Relaxed structures: Ba3Ir4In4

One point defect at a time was put into Ba3Ir4In4: Ba vacancy; In-on-Ir antisite; N interstitial. The perfect cell has 33 atoms. Its lattice was held, and the atoms relaxed.

Ba3Ir4In4 (I-42m), relaxed in r2SCAN:
{"group": "I-42m", "cell": {"a": 8.291, "c": 8.291}, "sites": [["Ba", "2b", 0, 0, 0.5], ["Ba", "4c", 0, 0.5, 0], ["In", "8i", 0.2002, 0.2002, 0.8], ["Ir", "8i", 0.1156, 0.1156, 0.1158]]}

Ba3Ir4In4 (I-42m), relaxed in PBEsol:
{"group": "I-42m", "cell": {"a": 8.223, "c": 8.223}, "sites": [["Ba", "2b", 0, 0, 0.5], ["Ba", "4c", 0, 0.5, 0], ["In", "8i", 0.2007, 0.2007, 0.7995], ["Ir", "8i", 0.1154, 0.1154, 0.1155]]}

A neutral Ba vacancy in Ba3Ir4In4 (I-42m), 33-atom cell, relaxed in r2SCAN:
{"group": "I-42m", "cell": {"a": 8.291, "c": 24.872}, "sites": [["Ba", "4c", 0, 0.5, 0], ["Ba", "4e", 0, 0, 0.1675], ["Ba", "8h", 0, 0.5, 0.1642], ["In", "8i", 0.18, 0.18, 0.4131], ["In", "8i", 0.2008, 0.2008, 0.0668], ["In", "8i", 0.2014, 0.2014, 0.7323], ["Ir", "8i", 0.1162, 0.1162, 0.2949], ["Ir", "8i", 0.1163, 0.1163, 0.9618], ["Ir", "8i", 0.1168, 0.1168, 0.6295]]}

A neutral Ba vacancy in Ba3Ir4In4 (I-42m), 33-atom cell, relaxed in PBEsol:
{"group": "I-42m", "cell": {"a": 8.223, "c": 24.67}, "sites": [["Ba", "4c", 0, 0.5, 0], ["Ba", "4e", 0, 0, 0.1674], ["Ba", "8h", 0, 0.5, 0.1641], ["In", "8i", 0.1811, 0.1811, 0.413], ["In", "8i", 0.2014, 0.2014, 0.0668], ["In", "8i", 0.2016, 0.2016, 0.7327], ["Ir", "8i", 0.116, 0.116, 0.9617], ["Ir", "8i", 0.1162, 0.1162, 0.2953], ["Ir", "8i", 0.1166, 0.1166, 0.6295]]}

A neutral In-on-Ir antisite in Ba3Ir4In4 (I-42m), 33-atom cell, relaxed in r2SCAN:
33
Lattice="0 8.2906 0 8.2906 0 0 4.1453 4.1453 -12.436" pbc="T T T"
In 11.442 5.139 -11.449
Ir 5.13 11.452 -11.442
In 5.996 5.757 -10.804
In 10.824 10.586 -10.804
In 6.627 9.954 -9.918
In 9.844 6.737 -9.848
Ir 7.294 7.363 -9.198
Ir 9.218 9.287 -9.198
Ba 8.273 4.163 -8.268
Ba 4.128 8.309 -8.268
Ba 4.2 4.091 -8.23
Ir 9.228 7.354 -7.264
Ir 7.3 9.281 -7.283
In 6.594 6.657 -6.624
In 9.924 9.988 -6.624
In 2.489 5.802 -5.816
In 5.807 2.484 -5.734
Ir 3.17 3.205 -5.108
Ir 5.085 5.12 -5.108
Ba 8.307 4.163 -4.157
Ba 4.128 8.275 -4.157
Ba 8.308 8.273 -4.197
Ir 5.079 3.212 -3.188
Ir 3.163 5.128 -3.178
In 2.496 2.493 -2.5
In 5.797 5.794 -2.5
In 6.659 1.632 -1.822
In 1.613 6.678 -1.695
Ir 0.997 1.002 -0.977
Ir 7.288 7.294 -0.977
Ba 0.134 4.156 -0.093
Ba 4.135 8.157 -0.093
Ba 4.153 4.138 -0.017

A neutral In-on-Ir antisite in Ba3Ir4In4 (I-42m), 33-atom cell, relaxed in PBEsol:
33
Lattice="0 8.2232 0 8.2232 0 0 4.1116 4.1116 -12.3348" pbc="T T T"
Ir 5.08 11.367 -11.356
In 11.343 5.104 -11.344
In 5.961 5.707 -10.716
In 10.739 10.485 -10.716
In 9.77 6.676 -9.776
In 6.567 9.88 -9.847
Ir 7.233 7.309 -9.12
Ir 9.138 9.213 -9.12
Ba 4.17 4.053 -8.162
Ba 8.201 4.129 -8.197
Ba 4.094 8.246 -8.197
Ir 9.145 7.301 -7.207
Ir 7.24 9.207 -7.226
In 6.533 6.598 -6.565
In 9.848 9.913 -6.565
In 2.464 5.759 -5.778
In 5.763 2.46 -5.684
Ir 3.146 3.182 -5.062
Ir 5.042 5.077 -5.062
Ba 8.242 8.204 -4.169
Ba 8.241 4.129 -4.125
Ba 4.095 8.205 -4.125
Ir 5.034 3.19 -3.157
Ir 3.139 5.085 -3.155
In 2.47 2.463 -2.475
In 5.76 5.754 -2.475
In 6.606 1.617 -1.817
In 1.605 6.618 -1.689
Ir 0.978 0.99 -0.959
Ir 7.233 7.245 -0.959
Ba 0.139 4.113 -0.097
Ba 4.11 8.084 -0.097
Ba 4.117 4.106 -0.018

A neutral N interstitial in Ba3Ir4In4 (I-42m), 33-atom cell, relaxed in r2SCAN:
34
Lattice="0 8.2906 0 8.2906 0 0 4.1453 4.1453 -12.436" pbc="T T T"
Ba 8.205 8.233 -12.421
Ir 11.44 5.126 -11.497
Ir 5.098 11.468 -11.496
In 5.77 5.799 -10.888
In 10.805 10.833 -10.76
In 9.968 6.701 -9.948
In 6.672 9.996 -9.947
Ir 9.288 9.316 -9.276
Ir 7.36 7.388 -9.171
N 6.018 6.047 -8.676
Ba 4.187 4.216 -8.286
Ba 8.205 4.22 -8.278
Ba 4.192 8.233 -8.276
Ir 9.242 7.355 -7.313
Ir 7.327 9.269 -7.313
In 9.963 9.992 -6.702
In 6.623 6.65 -6.447
In 5.751 2.458 -5.803
In 2.43 5.779 -5.802
Ir 3.147 3.175 -5.084
Ir 5.04 5.069 -5.047
Ba 8.235 4.131 -4.137
Ba 4.103 8.263 -4.137
Ba 8.329 8.357 -4.145
Ir 5.045 3.138 -3.167
Ir 3.109 5.073 -3.167
In 2.431 2.459 -2.5
In 5.732 5.76 -2.463
In 6.614 1.666 -1.659
In 1.638 6.642 -1.659
Ir 0.906 0.935 -0.982
Ir 7.279 7.307 -0.994
Ba 8.199 4.201 -0.023
Ba 4.172 8.227 -0.022

A neutral N interstitial in Ba3Ir4In4 (I-42m), 33-atom cell, relaxed in PBEsol:
34
Lattice="0 8.2232 0 8.2232 0 0 4.1116 4.1116 -12.3348" pbc="T T T"
Ba 8.144 8.172 -12.322
Ir 11.355 5.079 -11.405
Ir 5.051 11.383 -11.405
In 5.743 5.771 -10.802
In 10.707 10.735 -10.664
In 9.883 6.629 -9.875
In 6.601 9.911 -9.875
Ir 9.196 9.224 -9.202
Ir 7.292 7.32 -9.097
N 5.953 5.981 -8.581
Ba 4.15 4.177 -8.224
Ba 8.117 4.188 -8.209
Ba 4.161 8.144 -8.209
Ir 9.166 7.296 -7.256
Ir 7.268 9.194 -7.256
In 9.891 9.919 -6.657
In 6.582 6.61 -6.372
In 5.708 2.437 -5.759
In 2.409 5.736 -5.759
Ir 3.12 3.148 -5.04
Ir 5 5.028 -5.014
Ba 8.172 4.098 -4.102
Ba 4.069 8.201 -4.102
Ba 8.28 8.308 -4.108
Ir 5.006 3.122 -3.145
Ir 3.094 5.034 -3.145
In 2.413 2.441 -2.47
In 5.696 5.725 -2.444
In 6.552 1.654 -1.65
In 1.626 6.58 -1.65
Ir 0.9 0.928 -0.975
Ir 7.225 7.253 -0.977
Ba 8.128 4.162 -0.021
Ba 4.134 8.156 -0.022
